Relaxed structures: Im-3m Fe(110) on F-43m BAs(110)

6 cells of Fe(110) on 2 of BAs(110), with [1-1-1] along [001]; the film is strained by −3.3% and −3.3% in the plane and +3.7% along its normal. The learned potential PET-MAD placed the film on the substrate, for up to three pairs of terminations. DFT then relaxed up to 6 Å on each side of the interface, with the rest of the substrate held and the rest of the film rigid, and the same atoms of each slab alone.

The interface (As28B28Fe36), relaxed in r2SCAN+rVV10:
92
Lattice="0 4.7805 0 -6.7606 0 0 0 0 48" pbc="T T F"
As -3.384 1.116 6.757
As -0.004 1.116 6.757
B -5.073 2.119 7.284
B -1.693 2.119 7.284
As -5.071 3.611 8.598
As -1.69 3.611 8.598
B -3.381 4.776 8.583
B -0.001 4.776 8.583
As -6.758 1.188 10.284
As -3.378 1.188 10.284
B -5.068 2.383 10.301
B -1.688 2.383 10.301
B -3.38 0 11.976
B 0 0 11.976
As -5.07 3.585 11.976
As -1.69 3.585 11.976
As -3.38 1.195 13.667
As 0 1.195 13.667
B -5.07 2.39 13.667
B -1.69 2.39 13.667
B -3.38 0 15.357
B 0 0 15.357
As -5.07 3.585 15.357
As -1.69 3.585 15.357
As -3.38 1.195 17.047
As 0 1.195 17.047
B -5.07 2.39 17.047
B -1.69 2.39 17.047
B -3.38 0 18.737
B 0 0 18.737
As -5.07 3.585 18.737
As -1.69 3.585 18.737
As -3.38 1.195 20.427
As 0 1.195 20.427
B -5.07 2.39 20.427
B -1.69 2.39 20.427
B -3.38 0 22.117
B 0 0 22.117
As -5.07 3.585 22.117
As -1.69 3.585 22.117
As -3.38 1.195 23.807
As 0 1.195 23.807
B -5.07 2.39 23.807
B -1.69 2.39 23.807
As -5.064 3.586 25.495
As -1.692 3.58 25.475
B -3.374 4.762 25.487
B -0.003 4.762 25.53
B -5.057 2.345 27.116
B -1.698 2.365 27.111
As -3.382 1.147 27.195
As -0.002 1.202 27.247
As -1.803 3.516 28.807
B -3.174 0.141 28.991
As -5.061 3.142 28.979
B -6.72 0.828 29.316
Fe -1.361 0.254 30.672
Fe -3.584 1.181 30.706
Fe -3.568 3.566 30.693
Fe -5.857 1.902 30.772
Fe -1.326 2.573 30.821
Fe -5.874 4.349 30.759
Fe -4.714 0.306 32.825
Fe -0.213 1.078 32.805
Fe -2.473 1.879 32.829
Fe -4.713 2.704 32.787
Fe -0.209 3.48 32.843
Fe -2.467 4.276 32.779
Fe -1.343 0.282 34.882
Fe -3.593 1.088 34.885
Fe -5.843 1.884 34.879
Fe -1.337 2.673 34.886
Fe -3.588 3.479 34.882
Fe -5.844 4.273 34.888
Fe -4.719 0.287 36.956
Fe -0.211 1.084 36.956
Fe -2.465 1.88 36.956
Fe -4.719 2.677 36.956
Fe -0.211 3.474 36.956
Fe -2.465 4.271 36.956
Fe -1.338 0.287 39.048
Fe -3.592 1.084 39.048
Fe -5.845 1.88 39.048
Fe -1.338 2.677 39.048
Fe -3.592 3.474 39.048
Fe -5.845 4.271 39.048
Fe -4.719 0.287 41.141
Fe -0.211 1.084 41.141
Fe -2.465 1.88 41.141
Fe -4.719 2.677 41.141
Fe -0.211 3.474 41.141
Fe -2.465 4.271 41.141

The strained slab of Im-3m Fe(110) alone (Fe36), relaxed in r2SCAN+rVV10:
36
Lattice="0 4.7805 0 -6.7606 0 0 0 0 24" pbc="T T F"
Fe -1.334 0.263 6.82
Fe -3.587 1.06 6.82
Fe -5.841 1.856 6.82
Fe -1.334 2.653 6.82
Fe -3.587 3.45 6.82
Fe -5.841 4.247 6.82
Fe -4.714 0.263 8.883
Fe -0.207 1.06 8.883
Fe -2.461 1.856 8.883
Fe -4.714 2.653 8.883
Fe -0.207 3.45 8.883
Fe -2.461 4.247 8.883
Fe -1.334 0.263 10.96
Fe -3.587 1.06 10.96
Fe -5.841 1.856 10.96
Fe -1.334 2.653 10.96
Fe -3.587 3.45 10.96
Fe -5.841 4.247 10.96
Fe -4.714 0.263 13.046
Fe -0.207 1.06 13.046
Fe -2.461 1.856 13.046
Fe -4.714 2.653 13.046
Fe -0.207 3.45 13.046
Fe -2.461 4.247 13.046
Fe -1.334 0.263 15.139
Fe -3.587 1.06 15.139
Fe -5.841 1.856 15.139
Fe -1.334 2.653 15.139
Fe -3.587 3.45 15.139
Fe -5.841 4.247 15.139
Fe -4.714 0.263 17.232
Fe -0.207 1.06 17.232
Fe -2.461 1.856 17.232
Fe -4.714 2.653 17.232
Fe -0.207 3.45 17.232
Fe -2.461 4.247 17.232
